Relaxed point defects in WMoO6 (Amm2)

Each is one defect in a periodic cell, named by the atoms that it adds and removes. Nearby atoms may have rearranged, and its site needn't be the most stable one. Unless it was free, the lattice is the bulk crystal's, which may come from another functional.

Mo in place of one W atom (Mo9O48W7, charge +2), loosely relaxed in r2SCAN:
64
Lattice="-7.3635 5.5122 -5.5589 -7.3635 5.5122 5.5589 7.3635 5.5122 -5.5589" pbc="T T T"
Mo 0.006 10.933 -10.588
O -1.836 8.297 -8.085
O 1.836 8.301 -8.089
Mo -3.688 8.267 -7.58
Mo 3.678 8.267 -7.581
O -0.001 9.699 -6.869
O 0.004 6.823 -6.72
O -3.659 6.922 -6.503
O 3.659 6.922 -6.504
O -3.678 9.586 -6.482
O -3.753 12.461 -6.493
W -0.001 10.968 -5.642
O -1.83 5.502 -5.29
O 1.834 5.497 -5.293
O -1.853 11.006 -5.266
O -5.519 10.938 -5.206
O -5.489 5.617 -5.088
O 5.492 5.621 -5.085
Mo -3.677 11.008 -4.778
Mo -3.648 5.597 -4.736
Mo 3.66 5.596 -4.734
O -7.364 14.932 -4.181
O -0.002 9.469 -4.114
O 0 4.016 -4.025
O -7.365 9.5 -3.952
O -0.002 6.759 -3.945
O -7.367 12.27 -3.891
O -7.361 6.794 -3.758
O -3.636 4.269 -3.651
O 3.644 4.265 -3.653
O -3.504 6.961 -3.686
O 3.504 6.959 -3.683
O -3.692 12.379 -3.741
O -3.616 9.7 -3.649
W 0 8.185 -2.905
W -7.365 8.298 -2.687
W -7.367 13.448 -2.592
O -1.858 2.742 -2.49
O 1.857 2.743 -2.49
O -9.239 8.267 -2.402
O -5.487 8.272 -2.401
O -1.674 8.456 -2.206
O 1.673 8.46 -2.201
Mo -11.089 8.324 -1.961
Mo -3.641 8.324 -1.96
O -0.005 10.888 -1.38
O 0.001 1.299 -1.155
O -0.001 4.013 -1.158
O -0.002 6.727 -1.221
O -7.366 9.633 -1.191
O -7.36 6.907 -1.091
O -3.685 4.074 -0.924
O -3.611 6.948 -0.935
O -11.054 9.632 -0.854
O -3.663 9.632 -0.853
W -0.001 5.416 -0.061
W -7.359 10.831 0.123
O -1.845 5.426 0.35
O -5.511 5.493 0.296
Mo -3.688 5.495 0.781
O -7.368 6.803 1.678
O -3.667 6.865 1.819
O -3.744 4.184 1.906
W -7.369 8.15 2.785

Mo in place of one W atom (Mo9O48W7, charge +4), loosely relaxed in r2SCAN:
64
Lattice="-7.3635 5.5122 -5.5589 -7.3635 5.5122 5.5589 7.3635 5.5122 -5.5589" pbc="T T T"
Mo -0.005 10.976 -10.449
O -1.84 8.254 -8.049
O 1.841 8.26 -8.048
Mo -3.692 8.243 -7.56
Mo 3.69 8.243 -7.563
O -0.005 9.702 -6.852
O 0.005 6.883 -6.668
O -3.659 6.922 -6.467
O 3.669 6.919 -6.472
O -3.693 9.585 -6.495
O -3.755 12.461 -6.493
W 0 10.985 -5.636
W -0.005 5.472 -5.484
O -1.84 5.489 -5.253
O -1.859 11.008 -5.273
O -5.54 5.534 -5.231
O 1.838 5.496 -5.248
O 5.539 5.533 -5.229
O -5.523 10.95 -5.209
Mo -3.669 5.545 -4.752
Mo 3.658 5.54 -4.752
Mo -3.677 10.998 -4.773
O 0.005 4.068 -4.053
O -0.003 9.487 -4.098
O -7.361 9.497 -3.957
O -7.367 14.985 -4.025
O -0.013 6.761 -3.927
O -7.363 12.298 -3.875
O -3.674 4.214 -3.675
O 3.674 4.202 -3.682
O -7.361 6.753 -3.699
O -3.581 6.893 -3.686
O 3.587 6.883 -3.68
O -3.621 9.672 -3.671
O -3.682 12.357 -3.716
W -0.003 8.193 -2.901
W -7.364 8.395 -2.604
W -7.365 13.514 -2.622
O -1.822 2.699 -2.449
O 1.824 2.697 -2.437
O -9.224 8.257 -2.416
O -5.498 8.255 -2.416
O -1.676 8.49 -2.197
O 1.678 8.479 -2.204
Mo -11.092 8.31 -1.971
Mo -3.638 8.312 -1.967
O 0 11 -1.451
O -0.004 1.262 -1.203
O 0 4.051 -1.199
O -0.006 6.772 -1.2
O -7.362 9.705 -1.201
O -7.358 6.921 -1.093
O -3.663 4.073 -0.94
O -3.6 6.953 -0.926
O -11.013 9.621 -0.879
O -3.716 9.623 -0.876
W 0 5.426 -0.073
O -5.502 5.486 0.283
O -1.838 5.432 0.355
Mo -3.686 5.477 0.786
O -7.359 6.85 1.617
O -3.74 4.138 1.875
O -3.682 6.825 1.856
W -7.364 8.248 2.676

Mo in place of one W atom (Mo9O48W7, charge +1, atomic moments summing to 0.9 μB), loosely relaxed in r2SCAN:
64
Lattice="-7.3635 5.5122 -5.5589 -7.3635 5.5122 5.5589 7.3635 5.5122 -5.5589" pbc="T T T"
Mo 0.002 10.938 -10.577
O -1.84 8.287 -8.073
O 1.839 8.291 -8.077
Mo -3.688 8.277 -7.583
O -0.002 9.692 -6.858
O 0.004 6.819 -6.733
O -3.665 6.934 -6.504
O 3.665 6.933 -6.506
O -3.677 9.598 -6.485
O -3.749 12.443 -6.488
W -0.001 10.968 -5.639
O -1.827 5.524 -5.288
O 1.828 5.521 -5.288
O -1.85 11.013 -5.267
O -5.519 10.941 -5.202
O -5.479 5.619 -5.089
O 5.481 5.624 -5.088
Mo -3.662 5.57 -4.753
Mo 3.667 5.569 -4.753
Mo -3.676 11.012 -4.783
O -0.002 9.488 -4.119
O -7.366 14.958 -4.113
O 0 4.018 -4.008
O -0.003 6.771 -3.944
O -7.364 9.533 -3.937
O -7.368 12.288 -3.906
O -7.361 6.821 -3.774
O -3.639 4.241 -3.661
O 3.646 4.237 -3.665
O -3.505 6.943 -3.674
O 3.505 6.941 -3.673
O -3.608 9.698 -3.664
O -3.689 12.377 -3.736
W 0 8.2 -2.907
W -7.364 8.307 -2.69
W -7.367 13.457 -2.594
O -1.859 2.746 -2.489
O 1.858 2.748 -2.49
O -9.251 8.26 -2.407
O -5.474 8.267 -2.405
O -1.664 8.456 -2.203
O 1.664 8.458 -2.2
Mo -3.685 2.765 -2.025
Mo -11.074 8.293 -1.98
Mo -3.653 8.295 -1.978
O -0.003 10.892 -1.391
O 0.003 1.306 -1.164
O -0.002 6.721 -1.218
O -7.367 9.621 -1.177
O -0.001 4.009 -1.147
O -7.36 6.902 -1.096
O -3.684 4.086 -0.927
O -3.613 6.934 -0.927
O -11.053 9.624 -0.87
O -3.666 9.627 -0.869
W -0.001 5.417 -0.052
W -7.361 10.828 0.134
O -5.512 5.5 0.294
O -1.845 5.428 0.354
Mo -3.689 5.498 0.777
O -7.367 6.807 1.676
O -3.67 6.862 1.825
O -3.75 4.182 1.892
W -7.368 8.141 2.802

Mo in place of one W atom (Mo9O48W7, charge +3, atomic moments summing to 0.8 μB), loosely relaxed in r2SCAN:
64
Lattice="-7.3635 5.5122 -5.5589 -7.3635 5.5122 5.5589 7.3635 5.5122 -5.5589" pbc="T T T"
Mo -0.005 10.982 -10.471
O -0.003 9.488 -9.568
O -1.841 8.249 -8.042
O 1.843 8.253 -8.042
Mo -3.701 8.24 -7.565
Mo 3.699 8.239 -7.567
O -0.004 9.701 -6.837
O 0.006 6.876 -6.665
O -3.675 6.912 -6.472
O 3.686 6.91 -6.477
O -3.691 9.575 -6.495
O -3.751 12.457 -6.503
W 0 10.988 -5.632
W -0.005 5.465 -5.479
O -1.842 5.494 -5.255
O 1.842 5.499 -5.252
O -1.86 11.009 -5.269
O -5.535 5.51 -5.219
O 5.535 5.51 -5.217
O -5.522 10.947 -5.208
Mo -3.673 5.548 -4.755
Mo 3.662 5.544 -4.756
Mo -3.678 10.996 -4.774
O -0.003 9.487 -4.086
O 0.005 4.072 -4.047
O -7.362 9.5 -3.952
O -0.01 6.765 -3.927
O -7.365 12.305 -3.874
O -3.677 4.221 -3.675
O 3.679 4.211 -3.682
O -7.361 6.77 -3.722
O -3.583 6.899 -3.691
O 3.587 6.891 -3.687
O -3.621 9.67 -3.667
O -3.687 12.352 -3.718
W -0.002 8.194 -2.89
W -7.364 8.389 -2.607
W -7.365 13.522 -2.623
O -1.833 2.719 -2.476
O 1.835 2.717 -2.467
O -9.224 8.259 -2.415
O -5.499 8.259 -2.414
O -1.681 8.477 -2.201
O 1.683 8.469 -2.205
Mo -11.091 8.311 -1.975
Mo -3.639 8.312 -1.971
O -0.001 11.005 -1.466
O -0.002 1.273 -1.171
O 0 4.052 -1.194
O -0.007 6.767 -1.2
O -7.363 9.7 -1.197
O -7.359 6.918 -1.098
O -3.664 4.062 -0.938
O -3.605 6.95 -0.935
O -11.008 9.617 -0.877
O -3.717 9.619 -0.874
W -0.001 5.425 -0.07
O -5.502 5.49 0.288
O -1.84 5.429 0.355
Mo -3.686 5.477 0.785
O -7.36 6.858 1.624
O -3.742 4.14 1.881
O -3.675 6.823 1.853
W -7.364 8.249 2.689

Mo in place of one W atom (Mo19O108W17), loosely relaxed in r2SCAN:
144
Lattice="-7.3635 8.2683 -8.3383 -7.3635 8.2683 8.3383 7.3635 8.2683 -8.3383" pbc="T T T"
O 0.002 15.122 -15.055
O -1.855 13.775 -13.542
O 1.854 13.773 -13.539
O 0 12.373 -12.275
O -0.001 15.178 -12.277
O -3.689 12.436 -12.018
O -3.685 15.125 -12.021
O -3.684 17.949 -12.019
O -3.689 20.638 -12.019
O -1.852 11.023 -10.766
O 1.852 11.021 -10.763
O -1.852 16.536 -10.766
Mo -3.68 11.025 -10.317
Mo 3.681 11.026 -10.318
Mo -3.682 16.536 -10.318
O -0.002 9.621 -9.502
O 0.001 12.424 -9.501
O -0.001 15.135 -9.501
O -3.684 9.682 -9.241
O 3.692 9.682 -9.24
O -3.683 12.37 -9.241
O 3.683 12.369 -9.241
O -3.681 15.193 -9.239
O -3.682 17.881 -9.241
W 0 13.779 -8.369
O -5.523 8.272 -7.993
O -1.855 8.267 -7.991
O 1.853 8.27 -7.991
O 5.524 8.263 -7.995
O -5.512 13.783 -7.988
O -1.851 13.78 -7.988
O 1.851 13.781 -7.987
O -5.513 19.291 -7.988
Mo -3.693 8.268 -7.538
Mo 3.685 8.267 -7.542
Mo -3.682 13.782 -7.537
Mo -3.682 19.291 -7.537
O 0 6.871 -6.727
O -7.365 9.681 -6.718
O 0 9.664 -6.726
O -7.364 12.388 -6.722
O -0.001 12.375 -6.726
O -7.364 15.183 -6.723
O -0.001 15.18 -6.721
O -7.365 17.889 -6.723
O -7.364 20.684 -6.721
O -3.688 6.924 -6.461
O 3.686 6.925 -6.463
O -3.688 9.613 -6.462
O 3.687 9.612 -6.465
O -3.68 12.439 -6.46
O -3.681 15.126 -6.46
O -3.68 17.948 -6.459
O -3.681 20.635 -6.461
W -7.364 11.028 -5.589
W -0.001 11.018 -5.594
W -7.364 16.536 -5.587
W -7.363 22.044 -5.588
O -1.85 5.515 -5.213
O 1.851 5.516 -5.214
O -9.218 11.03 -5.204
O -5.51 11.031 -5.203
O -1.851 11.021 -5.213
O 1.85 11.021 -5.213
O -9.215 16.537 -5.206
O -5.512 16.537 -5.207
O -1.849 16.537 -5.206
Mo -3.683 5.512 -4.758
Mo 3.682 5.512 -4.758
Mo -3.683 11.024 -4.758
Mo 3.682 11.024 -4.758
Mo -3.682 16.537 -4.758
O 0.002 4.117 -3.953
O -0.003 12.418 -3.952
O 0 6.913 -3.943
O -7.365 9.624 -3.941
O -0.001 9.622 -3.944
O -7.365 12.43 -3.936
O -7.365 15.137 -3.942
O -0.001 15.13 -3.943
O -7.363 17.935 -3.941
O -3.674 4.168 -3.679
O -3.68 6.857 -3.681
O -3.679 9.682 -3.679
O -3.675 12.37 -3.681
O -11.047 15.195 -3.678
O -3.679 15.194 -3.679
O -11.048 17.882 -3.681
O -3.679 17.881 -3.681
W -7.364 8.268 -2.811
W 0 8.268 -2.808
W -7.365 13.783 -2.807
W 0 13.767 -2.818
W -7.364 19.289 -2.806
O -1.845 2.757 -2.428
O 1.845 2.754 -2.424
O -5.513 8.269 -2.428
O -1.85 8.268 -2.427
O 1.85 8.269 -2.427
O -9.216 13.783 -2.426
O -5.512 13.782 -2.428
O -1.846 13.783 -2.425
O 1.846 13.779 -2.429
Mo -3.683 8.268 -1.979
Mo -11.045 13.779 -1.979
Mo -3.684 13.78 -1.98
O -0.004 1.342 -1.164
O 0 4.155 -1.165
O -0.001 6.863 -1.164
O -7.365 9.668 -1.162
O -0.001 9.671 -1.162
O -7.365 12.38 -1.164
O -0.001 12.379 -1.166
O -7.363 15.182 -1.163
O 0.004 15.189 -1.162
O -3.681 6.925 -0.9
O -3.683 9.613 -0.902
O -11.047 12.437 -0.9
O -3.68 12.438 -0.901
O -11.054 15.125 -0.904
O -3.68 15.125 -0.905
Mo -0.004 16.535 -0.058
W 0 5.51 -0.026
W -7.364 11.025 -0.031
W 0 11.026 -0.026
W -7.368 16.536 -0.029
O -1.852 5.514 0.35
O -1.852 11.023 0.35
O -9.214 11.024 0.351
O -5.513 11.025 0.35
Mo -3.682 5.514 0.801
Mo -3.682 11.023 0.801
O -7.364 9.623 1.617
O -7.363 12.428 1.613
O -3.683 4.17 1.878
O -3.683 6.857 1.879
O -3.683 9.68 1.88
O -3.684 12.367 1.877
W -7.364 8.268 2.749
W -7.364 13.786 2.744
O -5.514 8.269 3.133
Mo -3.682 8.269 3.581
O -7.363 9.675 4.395
W -7.363 11.039 5.52
